Relaxed structures from a DFT study of SiHCl2 adsorbed on Mo(321)

They can include metastable forms and reference structures, such as a clean host or a free molecule. Learned potentials proposed many of the starting structures, and made any amorphous part.

A slab (Cl2HMo66Si), relaxed in rev-vdW-DF2 with the first 30 atoms held:
70
Lattice="9.9571 0 0 -1.9914 11.1768 0 0 0 25" pbc="T T F"
Mo 0 0 6
Mo 7.966 1.863 6
Mo 5.974 3.726 6
Mo 3.983 5.588 6
Mo 1.991 7.451 6
Mo 0 9.314 6
Mo 2.987 0.532 6.841
Mo 0.996 2.395 6.841
Mo 8.961 4.258 6.841
Mo 6.97 6.121 6.841
Mo 4.978 7.983 6.841
Mo 2.987 9.846 6.841
Mo 5.974 1.065 7.683
Mo 3.983 2.927 7.683
Mo 1.991 4.79 7.683
Mo 0 6.653 7.683
Mo 7.966 8.516 7.683
Mo 5.974 10.379 7.683
Mo 8.961 1.597 8.525
Mo 6.97 3.46 8.525
Mo 4.978 5.322 8.525
Mo 2.987 7.185 8.525
Mo 0.996 9.048 8.525
Mo -0.996 10.911 8.525
Mo 3.983 0.266 9.366
Mo 1.991 2.129 9.366
Mo 0 3.992 9.366
Mo 7.966 5.854 9.366
Mo 5.974 7.717 9.366
Mo 3.983 9.58 9.366
Mo 6.991 0.792 10.217
Mo 4.999 2.649 10.215
Mo 3.009 4.517 10.223
Mo 1.02 6.375 10.216
Mo -0.982 8.237 10.191
Mo 6.991 10.106 10.221
Mo 0.045 1.312 11.072
Mo 8.008 3.169 11.069
Mo 6.018 5.029 11.068
Mo 4.028 6.898 11.074
Mo 2.029 8.761 11.053
Mo 0.047 10.617 11.071
Mo 3.03 1.833 11.915
Mo 1.035 3.699 11.91
Mo -0.955 5.558 11.894
Mo 7.001 7.43 11.904
Mo 5.026 9.295 11.906
Mo 3.024 11.139 11.93
Mo -0.004 7.975 12.706
Mo 7.976 9.846 12.741
Mo 7.979 0.527 12.781
Mo 6.011 2.386 12.768
Mo 4.024 4.24 12.778
Mo 2.019 6.079 12.787
Mo 0.955 1.098 13.482
Mo 8.947 2.967 13.497
Mo 6.979 4.812 13.488
Mo 4.99 6.636 13.485
Mo 2.994 8.48 13.541
Mo 0.956 10.424 13.563
Mo 3.976 1.598 14.234
Mo 1.978 3.428 14.243
Mo 7.941 7.205 14.209
Mo 5.976 9.038 14.216
Mo 3.989 10.922 14.235
Mo 0.086 5.28 14.307
Si 0.971 7.916 14.95
H 2.575 8.129 15.349
Cl 0.411 9.749 16.132
Cl 0.598 6.387 16.581

A slab (Cl2HMo66Si), relaxed in rev-vdW-DF2 with the first 30 atoms held:
70
Lattice="9.9571 0 0 -1.9914 11.1768 0 0 0 25" pbc="T T F"
Mo 0 0 6
Mo 7.966 1.863 6
Mo 5.974 3.726 6
Mo 3.983 5.588 6
Mo 1.991 7.451 6
Mo 0 9.314 6
Mo 2.987 0.532 6.841
Mo 0.996 2.395 6.841
Mo 8.961 4.258 6.841
Mo 6.97 6.121 6.841
Mo 4.978 7.983 6.841
Mo 2.987 9.846 6.841
Mo 5.974 1.065 7.683
Mo 3.983 2.927 7.683
Mo 1.991 4.79 7.683
Mo 0 6.653 7.683
Mo 7.966 8.516 7.683
Mo 5.974 10.379 7.683
Mo 8.961 1.597 8.525
Mo 6.97 3.46 8.525
Mo 4.978 5.322 8.525
Mo 2.987 7.185 8.525
Mo 0.996 9.048 8.525
Mo -0.996 10.911 8.525
Mo 3.983 0.266 9.366
Mo 1.991 2.129 9.366
Mo 0 3.992 9.366
Mo 7.966 5.854 9.366
Mo 5.974 7.717 9.366
Mo 3.983 9.58 9.366
Mo 6.999 0.794 10.221
Mo 5.005 2.654 10.219
Mo 3.007 4.515 10.213
Mo 1.015 6.376 10.216
Mo -0.98 8.239 10.21
Mo 6.988 10.1 10.198
Mo 0.052 1.303 11.072
Mo 8.011 3.17 11.072
Mo 6.019 5.034 11.073
Mo 4.023 6.893 11.072
Mo 2.027 8.75 11.052
Mo 0.046 10.627 11.068
Mo 3.026 1.847 11.92
Mo 1.033 3.693 11.909
Mo -0.967 5.571 11.917
Mo 7 7.434 11.919
Mo 4.997 9.292 11.864
Mo 3.015 11.157 11.902
Mo 7.966 0.515 12.735
Mo 8.004 9.839 12.72
Mo 5.989 2.382 12.777
Mo 4.01 4.25 12.763
Mo 2.015 6.096 12.77
Mo 0.025 7.947 12.767
Mo 8.93 2.946 13.464
Mo 6.958 4.841 13.496
Mo 4.95 6.659 13.502
Mo 2.967 8.522 13.476
Mo 1.013 10.375 13.471
Mo 0.987 1.056 13.572
Mo 4.001 1.575 14.237
Mo 1.989 3.461 14.222
Mo -0.016 5.294 14.239
Mo 5.882 9.028 14.236
Mo 3.939 10.902 14.24
Mo 8.04 7.156 14.316
Si 7.966 10.145 15.155
H 6.403 10.068 15.744
Cl 0.392 0.774 16.307
Cl -1.166 8.549 16.448
